Relaxed structures from a DFT study of a vacancy of Sn in free-standing monolayer 1T-SnSe2

They can include metastable forms and reference structures, such as a clean host or a free molecule. Learned potentials proposed many of the starting structures, and made any amorphous part.

A slab (Se72Sn35, charge -2), relaxed in HSE06:
107
Lattice="22.9362 0 0 -11.4681 19.8634 0 0 0 19" pbc="T T F"
Se 2.1 1.31 7.509
Se 5.818 1.094 7.733
Se -0.061 4.443 7.811
Se 3.827 4.484 7.821
Se -7.677 17.521 7.795
Se -3.788 17.632 7.844
Se 9.589 1.094 7.881
Se 7.659 4.428 7.86
Se 11.483 4.409 7.928
Se -1.918 7.742 7.909
Se 9.56 7.744 7.942
Se 13.383 7.721 7.949
Se 17.199 7.719 7.945
Se 1.895 7.772 7.873
Se 5.761 7.79 7.909
Se -3.819 11.029 7.931
Se 15.292 11.014 7.942
Se 0.005 11.058 7.934
Se -5.731 14.303 7.906
Se -1.895 14.335 7.922
Se 0.03 17.649 7.939
Se 13.388 1.087 7.977
Se 20.84 1.105 7.961
Se 15.302 4.39 7.976
Se 19.101 4.403 7.984
Se 3.837 11.078 7.957
Se 7.679 11.119 8.006
Se 11.456 11.055 7.999
Se 13.357 14.268 7.951
Se 1.934 14.356 7.98
Se 3.865 17.638 8.027
Se 17.207 1.051 8.076
Se 5.761 14.391 8.059
Se 9.621 14.518 8.164
Se 7.742 17.622 8.159
Se 11.649 18.11 8.537
Sn 3.698 0.057 9.076
Sn 1.814 3.196 9.305
Sn 5.673 3.299 9.342
Sn 7.596 0.012 9.38
Sn 9.536 3.303 9.441
Sn 0.005 6.558 9.434
Sn 3.804 6.61 9.417
Sn -5.721 16.57 9.385
Sn 11.453 0.008 9.492
Sn -1.831 3.17 9.501
Sn 13.39 3.299 9.522
Sn -3.797 6.575 9.499
Sn 7.622 6.606 9.462
Sn 11.463 6.608 9.493
Sn 15.308 6.592 9.512
Sn -5.716 9.9 9.498
Sn -1.896 9.901 9.486
Sn 1.915 9.916 9.48
Sn 5.734 9.948 9.513
Sn 9.549 9.926 9.542
Sn 13.38 9.913 9.517
Sn -7.622 13.199 9.498
Sn -3.808 13.232 9.479
Sn 0.013 13.239 9.508
Sn -9.474 16.407 9.499
Sn -1.904 16.556 9.459
Sn 1.934 16.565 9.543
Sn 15.308 0.01 9.588
Sn 17.252 3.274 9.566
Sn 11.445 13.239 9.614
Sn 3.839 13.255 9.563
Sn 7.658 13.289 9.624
Sn 19.26 0.028 9.699
Sn 5.774 16.599 9.663
Sn 9.569 16.688 9.926
Se -10.044 18.83 10.461
Se 3.803 2.105 10.845
Se -5.918 18.788 10.838
Se 7.592 2.205 10.945
Se 1.952 5.486 10.927
Se 11.423 2.216 11.047
Se 0.089 2.36 11.037
Se -1.897 5.521 11.016
Se 5.727 5.471 10.978
Se 9.536 5.503 11.023
Se 0.013 8.805 11.024
Se 3.83 8.812 11.026
Se -1.913 12.132 11.049
Se -7.569 15.428 11.046
Se -3.836 15.468 11
Se -2.003 18.77 10.997
Se 15.256 2.245 11.13
Se 13.357 5.525 11.066
Se 17.189 5.533 11.09
Se -3.818 8.827 11.052
Se 7.636 8.799 11.064
Se 11.469 8.809 11.077
Se 15.293 8.822 11.065
Se -5.717 12.126 11.054
Se 1.906 12.123 11.074
Se 5.725 12.106 11.123
Se 13.415 12.114 11.09
Se 3.802 15.444 11.145
Se -0.021 15.455 11.06
Se 1.839 18.768 11.096
Se 19.116 2.275 11.191
Se 9.561 12.096 11.157
Se 11.601 15.407 11.204
Se 5.671 18.791 11.183
Se 7.611 15.372 11.271
Se 9.286 18.701 11.491

A slab (Se72Sn35, charge +2), relaxed in rev-vdW-DF2:
107
Lattice="23.0873 0 0 -11.5437 19.9942 0 0 0 19" pbc="T T F"
Se 19.068 4.571 7.483
Se 0.078 4.422 7.61
Se 3.981 4.433 7.588
Se -1.948 7.812 7.621
Se 1.952 7.775 7.64
Se 9.611 14.291 7.583
Se 7.737 4.414 7.736
Se 15.345 4.445 7.711
Se 5.796 7.758 7.661
Se 9.637 7.763 7.696
Se 13.456 7.791 7.715
Se 17.262 7.855 7.674
Se -0.013 11.119 7.693
Se 3.846 11.086 7.675
Se 7.678 11.068 7.667
Se 11.563 11.1 7.703
Se -3.872 11.154 7.732
Se 15.373 11.16 7.75
Se 1.894 14.446 7.732
Se 5.745 14.443 7.683
Se 5.754 1.088 7.839
Se 9.635 1.097 7.8
Se 13.476 1.11 7.787
Se 17.315 1.059 7.801
Se 11.551 4.436 7.751
Se -5.793 14.492 7.811
Se -1.937 14.465 7.783
Se 13.482 14.495 7.786
Se 0.001 17.774 7.818
Se 3.823 17.781 7.816
Se 7.658 17.836 7.8
Se 21.433 1.147 7.923
Se -3.861 17.777 7.853
Se 11.509 17.819 7.884
Se -7.702 17.885 7.924
Se 1.606 0.906 8.306
Sn 20.961 3.52 8.925
Sn 19.394 0.204 9.149
Sn 2.132 3.46 9.123
Sn 9.641 16.451 9.054
Sn -3.893 6.748 9.209
Sn -0.003 6.716 9.193
Sn 3.884 6.695 9.247
Sn 17.253 3.416 9.3
Sn 7.724 6.667 9.297
Sn 11.549 6.679 9.334
Sn 15.368 6.72 9.306
Sn -5.795 10.044 9.33
Sn -1.932 10.021 9.287
Sn 1.912 9.999 9.277
Sn 5.772 9.976 9.282
Sn 9.621 9.986 9.288
Sn 13.463 10.016 9.337
Sn -0.008 13.32 9.347
Sn 3.818 13.282 9.29
Sn 7.667 13.268 9.267
Sn 11.545 13.3 9.315
Sn 5.733 16.566 9.343
Sn 15.334 0.022 9.399
Sn 5.858 3.336 9.367
Sn 9.654 3.337 9.376
Sn 13.456 3.357 9.373
Sn -3.853 13.342 9.38
Sn 15.368 13.356 9.392
Sn -1.917 16.649 9.43
Sn 1.915 16.62 9.399
Sn 13.376 16.686 9.409
Sn -3.774 19.984 9.441
Sn 0.016 19.981 9.412
Sn -5.768 16.648 9.469
Sn -7.51 19.983 9.593
Se 0.53 0.375 10.379
Se -1.871 5.494 10.727
Se 19.298 2.468 10.783
Se 1.898 5.494 10.818
Se 7.787 15.522 10.831
Se 5.758 5.575 10.89
Se 9.622 5.568 10.941
Se 13.484 5.58 10.943
Se 17.322 5.623 10.867
Se 3.829 8.849 10.879
Se -3.832 8.872 10.887
Se 0.001 8.852 10.862
Se 7.688 8.873 10.891
Se 11.532 8.894 10.922
Se 15.384 8.913 10.934
Se -1.919 12.191 10.945
Se 1.922 12.165 10.914
Se 5.755 12.178 10.89
Se 9.6 12.193 10.883
Se 11.415 15.539 10.929
Se 7.729 2.235 11.005
Se 11.572 2.223 10.99
Se 3.811 2.318 10.971
Se 15.432 2.258 10.963
Se -5.782 12.228 10.975
Se 13.427 12.236 10.963
Se 3.821 15.425 10.952
Se -3.838 15.529 11.035
Se 0.01 15.519 11.001
Se -7.731 15.592 11.031
Se 1.964 18.846 11.036
Se -1.866 18.883 11.044
Se -5.64 18.874 11.128
Se 5.497 18.547 11.268
Se -9.461 18.822 11.276
Se 7.778 19.017 11.517

A slab (Se72Sn35, charge +1, net moment 1 μB), relaxed in r2SCAN+rVV10:
107
Lattice="22.8928 0 0 -11.4464 19.8258 0 0 0 19" pbc="T T F"
Se 18.9 4.567 7.55
Se 0.065 4.426 7.728
Se -1.914 7.757 7.742
Se 9.53 14.138 7.701
Se 17.161 1.046 7.849
Se 3.906 4.381 7.84
Se 15.197 4.413 7.81
Se 1.949 7.716 7.794
Se 5.736 7.661 7.84
Se 17.114 7.801 7.788
Se 7.615 10.944 7.802
Se 0 11.04 7.82
Se 3.808 10.99 7.809
Se 11.456 10.99 7.844
Se 5.699 14.297 7.784
Se 7.592 17.648 7.839
Se 13.358 1.098 7.902
Se 21.24 1.186 7.871
Se 7.643 4.371 7.921
Se 11.444 4.391 7.898
Se 9.546 7.677 7.859
Se 13.333 7.715 7.85
Se -3.845 11.074 7.858
Se 15.241 11.072 7.885
Se 1.881 14.324 7.854
Se -1.925 14.354 7.914
Se 13.361 14.359 7.917
Se 3.803 17.632 7.91
Se 5.706 1.089 8.013
Se 9.545 1.081 7.957
Se -5.75 14.37 7.951
Se -3.825 17.643 8
Se -0.005 17.631 7.95
Se 11.386 17.673 8.026
Se -7.656 17.726 8.072
Se 1.622 0.827 8.417
Sn 20.793 3.512 8.939
Sn 19.272 0.197 9.115
Sn 9.546 16.296 9.147
Sn 17.132 3.385 9.334
Sn -3.849 6.701 9.287
Sn 0.006 6.654 9.314
Sn 7.604 13.134 9.35
Sn 2.052 3.397 9.392
Sn 3.835 6.625 9.416
Sn 15.246 6.655 9.395
Sn -1.913 9.942 9.383
Sn 1.897 9.913 9.39
Sn 5.719 9.879 9.407
Sn 9.54 9.885 9.414
Sn 13.35 9.922 9.45
Sn -5.746 9.963 9.431
Sn -0.008 13.213 9.446
Sn 3.792 13.17 9.386
Sn 11.446 13.178 9.426
Sn 5.704 16.427 9.395
Sn 15.234 0.021 9.458
Sn 5.782 3.307 9.545
Sn 9.566 3.303 9.516
Sn 13.353 3.321 9.467
Sn 7.648 6.599 9.458
Sn 11.451 6.609 9.459
Sn -3.826 13.237 9.488
Sn 15.232 13.248 9.506
Sn -1.907 16.516 9.541
Sn 1.907 16.487 9.488
Sn 13.242 16.546 9.51
Sn 0.02 19.816 9.525
Sn -5.737 16.519 9.587
Sn -3.759 19.821 9.578
Sn 3.963 0.005 9.722
Se 0.503 0.391 10.463
Se 19.179 2.417 10.76
Se -1.888 5.453 10.78
Se 17.191 5.561 10.908
Se -0.008 8.793 10.945
Se 7.707 15.363 10.877
Se 15.34 2.228 10.999
Se 5.713 5.533 11.042
Se 13.389 5.52 11.02
Se 1.874 5.558 10.985
Se -3.812 8.8 10.955
Se 3.795 8.794 10.987
Se 7.634 8.802 11.005
Se 11.44 8.807 11.02
Se 15.266 8.824 11.01
Se -1.904 12.102 11.021
Se 1.907 12.078 10.991
Se 5.715 12.091 10.966
Se 9.512 12.084 10.966
Se 13.317 12.121 11.05
Se 3.818 15.315 11.004
Se 11.323 15.387 11.01
Se 7.671 2.212 11.129
Se 11.509 2.199 11.083
Se 9.558 5.524 11.06
Se -5.736 12.125 11.058
Se -3.806 15.4 11.121
Se 0.016 15.392 11.075
Se -7.695 15.452 11.12
Se -1.844 18.719 11.139
Se 1.987 18.702 11.093
Se 3.849 2.264 11.16
Se -5.618 18.718 11.229
Se 5.567 18.413 11.273
Se -9.441 18.656 11.36
Se 7.85 18.84 11.45

A slab (Se72Sn35, charge +1, net moment 1 μB), relaxed in rev-vdW-DF2:
107
Lattice="23.0873 0 0 -11.5437 19.9942 0 0 0 19" pbc="T T F"
Se 19.073 4.581 7.504
Se 0.061 4.434 7.636
Se 9.61 14.28 7.615
Se 3.979 4.435 7.659
Se 15.329 4.45 7.737
Se 5.791 7.744 7.709
Se -1.943 7.809 7.661
Se 1.961 7.782 7.686
Se 9.639 7.76 7.74
Se 17.267 7.861 7.711
Se -0.003 11.126 7.737
Se 3.838 11.085 7.716
Se 7.684 11.064 7.705
Se 11.555 11.096 7.742
Se 5.746 14.436 7.712
Se 9.628 1.086 7.844
Se 13.475 1.111 7.818
Se 17.309 1.057 7.801
Se 7.72 4.411 7.784
Se 11.555 4.437 7.791
Se 13.452 7.785 7.755
Se -3.878 11.158 7.776
Se 15.378 11.167 7.795
Se 1.893 14.442 7.773
Se -1.936 14.468 7.83
Se 13.484 14.496 7.829
Se 3.832 17.783 7.838
Se 7.648 17.825 7.802
Se 5.757 1.092 7.89
Se 21.452 1.162 7.912
Se -5.797 14.488 7.859
Se -3.853 17.785 7.9
Se -0.007 17.774 7.861
Se 11.511 17.832 7.93
Se -7.717 17.876 7.97
Se 1.6 0.856 8.344
Sn 20.967 3.527 8.939
Sn 19.41 0.204 9.129
Sn 9.637 16.451 9.083
Sn 2.114 3.443 9.2
Sn -3.887 6.749 9.242
Sn 0.004 6.709 9.237
Sn 17.26 3.412 9.312
Sn 3.88 6.688 9.299
Sn 7.722 6.663 9.346
Sn 15.372 6.715 9.339
Sn -1.93 10.02 9.329
Sn 1.914 9.996 9.322
Sn 5.773 9.97 9.326
Sn 9.622 9.981 9.328
Sn 3.821 13.28 9.328
Sn 7.668 13.263 9.297
Sn 15.343 0.025 9.415
Sn 5.85 3.336 9.423
Sn 9.652 3.336 9.421
Sn 13.459 3.357 9.405
Sn 11.549 6.675 9.375
Sn -5.795 10.044 9.372
Sn 13.463 10.012 9.379
Sn -3.856 13.345 9.427
Sn -0.007 13.321 9.39
Sn 11.545 13.298 9.353
Sn 15.365 13.359 9.439
Sn 1.919 16.625 9.435
Sn 5.738 16.567 9.361
Sn -5.777 16.656 9.516
Sn -1.92 16.652 9.475
Sn 13.371 16.687 9.454
Sn -3.782 19.987 9.488
Sn 0.016 19.984 9.452
Sn 4.016 0 9.639
Se 0.512 0.364 10.419
Se 19.323 2.442 10.788
Se -1.885 5.494 10.76
Se 1.904 5.529 10.877
Se 5.759 5.576 10.944
Se 17.331 5.617 10.893
Se 3.825 8.847 10.924
Se -3.841 8.868 10.926
Se 0.006 8.852 10.905
Se 7.703 8.873 10.937
Se 5.762 12.186 10.927
Se 9.596 12.19 10.918
Se 7.78 15.512 10.855
Se 11.591 2.222 11.031
Se 3.841 2.321 11.044
Se 15.437 2.252 10.984
Se 9.632 5.578 10.987
Se 13.486 5.575 10.978
Se 11.526 8.887 10.963
Se 15.394 8.907 10.973
Se -5.786 12.225 11.019
Se -1.917 12.198 10.988
Se 1.923 12.168 10.954
Se 13.428 12.235 11.005
Se 3.838 15.432 10.982
Se 0.008 15.519 11.041
Se 11.419 15.53 10.967
Se 7.725 2.233 11.053
Se -3.834 15.533 11.079
Se -7.745 15.583 11.079
Se -1.867 18.883 11.088
Se 1.984 18.858 11.067
Se -5.647 18.887 11.174
Se 5.541 18.558 11.279
Se -9.49 18.811 11.327
Se 7.835 18.996 11.496

A slab (Se72Sn35), relaxed in rev-vdW-DF2:
107
Lattice="23.0873 0 0 -11.5437 19.9942 0 0 0 19" pbc="T T F"
Se 2.173 1.245 7.275
Se 5.863 1.072 7.623
Se 3.861 4.535 7.62
Se -0.196 4.512 7.705
Se -7.738 17.563 7.724
Se 9.693 1.098 7.827
Se 7.699 4.444 7.771
Se 1.917 7.84 7.774
Se 5.799 7.843 7.825
Se -3.797 17.731 7.782
Se 11.55 4.432 7.891
Se 19.104 4.491 7.899
Se -1.973 7.816 7.851
Se 9.614 7.788 7.892
Se 13.452 7.767 7.913
Se 17.28 7.789 7.897
Se -3.849 11.107 7.887
Se 0.012 11.142 7.875
Se 15.382 11.076 7.902
Se 3.886 11.172 7.909
Se 13.441 14.316 7.923
Se -5.762 14.375 7.861
Se -1.889 14.431 7.878
Se 0.074 17.771 7.91
Se 13.565 1.094 7.977
Se 15.385 4.411 7.967
Se 11.516 11.121 7.973
Se 7.733 11.201 7.979
Se 1.985 14.474 7.955
Se 5.843 14.535 8.064
Se 3.966 17.783 8.063
Se 17.524 1.068 8.173
Se 9.69 14.64 8.182
Se 7.866 17.869 8.282
Se 21.586 1.094 8.537
Se 11.725 18.155 8.557
Sn 1.867 3.235 8.977
Sn -7.8 19.992 8.981
Sn 5.704 3.292 9.248
Sn 3.825 6.634 9.334
Sn -3.882 19.988 9.339
Sn 9.577 3.313 9.422
Sn 7.659 6.636 9.421
Sn 0.018 6.695 9.355
Sn 1.943 10.017 9.449
Sn -5.734 16.659 9.367
Sn 11.543 -0.002 9.5
Sn 13.438 3.326 9.548
Sn 21.026 3.559 9.48
Sn 11.513 6.647 9.497
Sn -3.886 6.729 9.493
Sn 15.366 6.661 9.522
Sn -5.772 9.996 9.5
Sn -1.909 10.015 9.473
Sn 5.772 9.996 9.5
Sn 13.452 9.976 9.526
Sn -7.658 13.263 9.507
Sn -3.823 13.33 9.478
Sn 0.03 13.345 9.503
Sn -9.482 16.433 9.521
Sn -1.895 16.665 9.453
Sn 17.278 3.332 9.632
Sn 9.601 9.974 9.551
Sn 11.525 13.297 9.644
Sn 3.884 13.355 9.579
Sn 1.966 16.678 9.579
Sn 15.426 0.003 9.661
Sn 7.718 13.357 9.665
Sn 5.839 16.699 9.752
Sn 19.344 0 10.019
Sn 9.677 16.756 10.024
Se -0.181 1.837 10.445
Se -10.041 18.898 10.466
Se 3.677 2.123 10.719
Se 1.853 5.352 10.817
Se -5.981 18.923 10.827
Se 7.578 2.208 10.938
Se 5.7 5.457 10.936
Se 9.558 5.518 11.045
Se 3.811 8.791 11.02
Se 0.027 8.87 11.026
Se -3.842 15.58 11.033
Se -2.022 18.897 11.024
Se 11.469 2.221 11.091
Se 13.432 5.56 11.122
Se 17.305 5.616 11.138
Se -1.897 5.676 11.077
Se 7.657 8.82 11.091
Se -3.838 8.915 11.098
Se 11.531 8.85 11.124
Se 15.392 8.884 11.112
Se -5.736 12.203 11.103
Se -1.909 12.224 11.087
Se 1.929 12.204 11.108
Se 13.516 12.175 11.148
Se -7.559 15.5 11.101
Se -0.007 15.559 11.109
Se 15.34 2.26 11.218
Se 5.745 12.148 11.175
Se 9.627 12.151 11.225
Se 3.845 15.548 11.23
Se 1.851 18.894 11.174
Se 19.281 2.429 11.276
Se 11.74 15.479 11.294
Se 7.683 15.456 11.379
Se 5.681 18.92 11.377
Se 9.371 18.746 11.725

A slab (Se72Sn35, charge -1, net moment 1 μB), relaxed in rev-vdW-DF2:
107
Lattice="23.0873 0 0 -11.5437 19.9942 0 0 0 19" pbc="T T F"
Se 2.19 1.356 7.396
Se 5.868 1.102 7.67
Se 3.874 4.536 7.737
Se 9.677 1.109 7.827
Se -0.082 4.449 7.767
Se 7.728 4.469 7.798
Se 1.911 7.809 7.83
Se -7.766 17.661 7.766
Se -3.824 17.745 7.801
Se 13.513 1.088 7.935
Se 11.575 4.445 7.88
Se 15.418 4.415 7.934
Se 19.244 4.381 7.932
Se -1.937 7.777 7.873
Se 9.636 7.808 7.899
Se 13.483 7.782 7.908
Se 17.327 7.756 7.904
Se 5.818 7.855 7.858
Se -3.852 11.101 7.899
Se -0.001 11.117 7.894
Se 3.86 11.138 7.921
Se 15.389 11.105 7.908
Se -5.784 14.412 7.878
Se -1.919 14.424 7.885
Se 1.941 14.443 7.946
Se 13.416 14.42 7.928
Se 0.027 17.761 7.896
Se 17.39 1.049 8.049
Se 11.533 11.147 7.962
Se 7.735 11.204 7.973
Se 5.789 14.483 8.032
Se 3.897 17.745 7.998
Se 21.131 0.962 8.052
Se 9.678 14.639 8.137
Se 7.766 17.744 8.156
Se 11.634 18.421 8.542
Sn 3.756 0.078 9.057
Sn 1.891 3.252 9.219
Sn 5.75 3.33 9.31
Sn 7.662 0.015 9.363
Sn 9.617 3.329 9.426
Sn 0.013 6.614 9.418
Sn 3.85 6.653 9.402
Sn 7.689 6.661 9.449
Sn -5.765 16.691 9.395
Sn 11.532 0.002 9.482
Sn -1.856 3.21 9.493
Sn 13.482 3.323 9.514
Sn -3.818 6.611 9.494
Sn 15.408 6.644 9.506
Sn 11.549 6.661 9.488
Sn -5.757 9.972 9.5
Sn -1.914 9.971 9.488
Sn 1.925 9.979 9.478
Sn 5.777 10.009 9.513
Sn 9.62 10 9.545
Sn 13.469 9.993 9.516
Sn -7.686 13.314 9.506
Sn -3.843 13.326 9.488
Sn 0.002 13.322 9.509
Sn -9.571 16.581 9.512
Sn -1.924 16.663 9.456
Sn 1.932 16.665 9.546
Sn 17.352 3.296 9.571
Sn 3.854 13.331 9.568
Sn 11.517 13.341 9.618
Sn 7.701 13.368 9.637
Sn 3.856 19.987 9.588
Sn 5.785 16.68 9.685
Sn 7.778 19.985 9.77
Sn 9.599 16.785 9.949
Se -10.224 19.135 10.468
Se 3.837 2.15 10.841
Se 0.142 2.177 10.94
Se 1.939 5.456 10.941
Se -5.966 18.937 10.87
Se 7.652 2.231 10.965
Se 5.77 5.498 10.995
Se 9.608 5.541 11.05
Se -3.87 15.577 11.045
Se -2.022 18.899 11.026
Se 11.513 2.227 11.073
Se -1.872 5.515 11.056
Se 13.46 5.559 11.1
Se 17.321 5.566 11.118
Se 0.013 8.845 11.058
Se 3.844 8.834 11.058
Se -3.834 8.863 11.09
Se 7.691 8.857 11.101
Se 11.555 8.873 11.116
Se 15.401 8.884 11.101
Se -5.764 12.216 11.098
Se -1.933 12.204 11.091
Se 1.909 12.19 11.114
Se 13.499 12.213 11.133
Se -7.645 15.583 11.089
Se -0.032 15.552 11.099
Se 1.835 18.884 11.136
Se 15.37 2.25 11.161
Se 19.273 2.298 11.223
Se 5.744 12.167 11.17
Se 9.629 12.184 11.204
Se 3.811 15.536 11.196
Se 7.653 15.466 11.33
Se 11.674 15.559 11.25
Se 5.676 18.91 11.255
Se 9.261 18.782 11.604

A slab (Se72Sn35, charge -2), relaxed in rev-vdW-DF2:
107
Lattice="23.0873 0 0 -11.5437 19.9942 0 0 0 19" pbc="T T F"
Se 2.176 1.333 7.445
Se 5.861 1.098 7.715
Se -0.061 4.454 7.778
Se 3.857 4.514 7.793
Se 7.715 4.463 7.849
Se -7.75 17.637 7.813
Se -3.819 17.741 7.845
Se 9.651 1.102 7.873
Se 20.86 1.156 7.866
Se 11.56 4.446 7.922
Se 19.232 4.433 7.947
Se -1.931 7.787 7.887
Se 1.919 7.814 7.853
Se 5.817 7.848 7.899
Se 9.627 7.808 7.945
Se 13.479 7.778 7.949
Se 17.299 7.786 7.928
Se -3.848 11.101 7.926
Se 0.008 11.121 7.915
Se 3.869 11.144 7.948
Se -5.775 14.397 7.922
Se -1.912 14.422 7.914
Se 0.027 17.764 7.927
Se 17.321 1.036 8.046
Se 13.458 1.102 7.957
Se 15.406 4.417 7.956
Se 11.543 11.142 8.012
Se 15.381 11.119 7.955
Se 7.739 11.204 8.012
Se 1.947 14.446 7.967
Se 13.435 14.437 8.008
Se 3.896 17.738 8.006
Se 5.803 14.484 8.05
Se 7.796 17.729 8.134
Se 9.7 14.612 8.159
Se 11.647 18.372 8.568
Sn 3.752 0.059 9.087
Sn 1.85 3.223 9.288
Sn 7.651 0.008 9.412
Sn 5.73 3.32 9.361
Sn 0.008 6.603 9.434
Sn 3.838 6.646 9.438
Sn -5.759 16.679 9.441
Sn 11.523 0.007 9.515
Sn 21.239 3.184 9.49
Sn 9.607 3.325 9.472
Sn 13.479 3.321 9.544
Sn 15.41 6.639 9.537
Sn 19.264 6.606 9.512
Sn 7.679 6.656 9.495
Sn 11.543 6.659 9.53
Sn -1.908 9.965 9.504
Sn 1.931 9.978 9.499
Sn 5.782 10.015 9.548
Sn 17.33 9.965 9.53
Sn -3.834 13.319 9.52
Sn 0.015 13.321 9.53
Sn -1.915 16.66 9.488
Sn 15.394 0.006 9.603
Sn 17.359 3.294 9.572
Sn 9.62 10.002 9.589
Sn 13.471 9.987 9.565
Sn -7.674 13.303 9.567
Sn 3.868 13.342 9.59
Sn -9.525 16.572 9.628
Sn 1.949 16.671 9.564
Sn 19.339 0.019 9.699
Sn 11.525 13.343 9.669
Sn 7.719 13.389 9.665
Sn 5.812 16.703 9.685
Sn 9.658 16.824 9.932
Se -10.174 19.021 10.52
Se 0.113 2.115 10.931
Se 3.825 2.124 10.887
Se -5.969 18.929 10.918
Se 7.642 2.226 11.013
Se 1.936 5.484 10.975
Se 5.759 5.495 11.04
Se 11.507 2.227 11.113
Se -1.868 5.502 11.058
Se 9.598 5.538 11.094
Se 13.454 5.558 11.132
Se 17.309 5.559 11.143
Se -3.826 8.849 11.107
Se 0.014 8.85 11.075
Se 3.851 8.843 11.084
Se 7.688 8.854 11.142
Se 15.403 8.878 11.141
Se -5.738 12.185 11.137
Se -1.92 12.202 11.113
Se 1.923 12.191 11.134
Se -3.847 15.571 11.079
Se -0.013 15.552 11.122
Se -2.018 18.892 11.066
Se 15.367 2.27 11.184
Se 19.257 2.293 11.219
Se 11.547 8.87 11.161
Se 5.755 12.187 11.196
Se 9.626 12.181 11.243
Se 13.502 12.202 11.188
Se -7.582 15.525 11.17
Se 3.832 15.547 11.208
Se 1.842 18.891 11.155
Se 5.706 18.916 11.242
Se 7.686 15.505 11.328
Se 11.661 15.529 11.31
Se 9.288 18.847 11.555
